Relaxed point defects in Sr5Te2Bi2 (P21)

Each is one defect in a periodic cell, named by the atoms that it adds and removes. Nearby atoms may have rearranged, and its site needn't be the most stable one. Unless it was free, the lattice is the bulk crystal's, which may come from another functional.

One Te vacancy (Bi24Sr60Te23), relaxed in r2SCAN+rVV10:
107
Lattice="-0.02 10.0042 -9.9849 -0.04 0 -19.9698 -19.9455 0 -0.04" pbc="T T T"
Sr -4.399 9.6 -28.613
Sr -14.369 8.975 -28.196
Bi -7.42 8.813 -27.529
Te -17.617 8.863 -27.519
Sr -10.729 9.272 -26.761
Sr -0.858 9.311 -26.684
Bi -13.849 9.954 -25.036
Te -16.238 5.062 -24.84
Sr -3.262 6.859 -24.358
Sr -13.197 6.772 -24.304
Sr -6.806 8.184 -24.291
Sr -16.785 8.297 -24.287
Bi -10.004 7.482 -23.774
Bi -0.053 7.571 -23.701
Sr -19.214 4.307 -23.297
Sr -9.319 4.27 -23.201
Te -2.443 3.845 -22.459
Bi -12.604 3.77 -22.436
Sr -5.679 3.975 -21.796
Sr -15.703 4.381 -21.413
Te -4.98 7.375 -21.351
Te -15.045 7.579 -21.322
Sr -1.821 6.835 -20.771
Sr -11.748 6.705 -20.737
Sr -8.225 8.131 -20.724
Sr -18.204 8.286 -20.743
Te -18.846 5.047 -20.098
Bi -8.649 4.894 -19.994
Bi -11.337 9.915 -19.984
Te -1.214 0.065 -19.897
Sr -8.306 1.701 -19.236
Sr -18.229 1.856 -19.214
Sr -11.801 3.136 -19.244
Sr -1.892 3.276 -19.221
Te -15.053 2.378 -18.637
Sr -4.335 9.371 -18.567
Sr -5.679 5.676 -18.217
Sr -14.335 8.976 -18.211
Bi -2.435 6.303 -17.567
Te -12.525 6.126 -17.529
Bi -7.409 8.741 -17.54
Te -17.58 8.854 -17.531
Sr -19.017 5.752 -16.89
Sr -9.246 5.676 -16.788
Sr -10.694 9.267 -16.78
Sr -0.81 9.306 -16.689
Bi -19.976 2.568 -16.277
Bi -10.026 2.481 -16.196
Sr -13.219 3.184 -15.68
Sr -3.23 3.292 -15.667
Sr -6.848 1.757 -15.635
Sr -16.765 1.851 -15.629
Te -3.8 0.067 -15.153
Bi -13.821 9.954 -15.051
Bi -6.168 4.93 -14.96
Te -16.218 5.059 -14.853
Sr -3.241 6.858 -14.368
Sr -13.171 6.771 -14.32
Sr -6.788 8.174 -14.312
Sr -16.759 8.296 -14.302
Bi -9.983 7.481 -13.788
Bi -0.029 7.57 -13.713
Sr -19.194 4.304 -13.305
Sr -10.739 0.68 -13.203
Sr -9.306 4.273 -13.208
Sr -0.992 0.751 -13.106
Te -2.423 3.86 -12.451
Te -7.465 1.121 -12.446
Bi -17.577 1.311 -12.424
Bi -12.588 3.767 -12.45
Sr -14.294 0.775 -11.799
Sr -5.666 3.981 -11.773
Sr -15.679 4.382 -11.426
Te -4.965 7.4 -11.366
Te -15.026 7.582 -11.337
Sr -1.809 6.861 -10.775
Sr -18.182 8.289 -10.762
Sr -11.728 6.702 -10.748
Sr -8.217 8.143 -10.747
Te -18.807 5.049 -10.112
Bi -8.656 4.921 -10.003
Bi -11.323 9.918 -10
Te -1.18 0.04 -9.898
Sr -11.765 3.134 -9.262
Sr -8.25 1.699 -9.247
Sr -18.185 1.843 -9.226
Sr -1.802 3.286 -9.25
Te -4.959 2.589 -8.665
Te -15.02 2.378 -8.649
Sr -5.66 5.832 -8.218
Bi -2.398 6.326 -7.585
Te -12.511 6.127 -7.54
Sr -18.993 5.761 -6.906
Sr -9.233 5.679 -6.8
Bi -19.954 2.569 -6.301
Bi -9.985 2.477 -6.216
Sr -6.797 1.761 -5.686
Sr -13.184 3.181 -5.699
Sr -3.223 3.301 -5.717
Sr -16.738 1.854 -5.643
Te -3.761 0.059 -5.16
Bi -6.161 4.956 -4.973
Sr -10.713 0.679 -3.222
Sr -0.965 0.759 -3.134
Te -7.426 1.12 -2.466
Bi -17.555 1.313 -2.441
Sr -14.273 0.776 -1.816
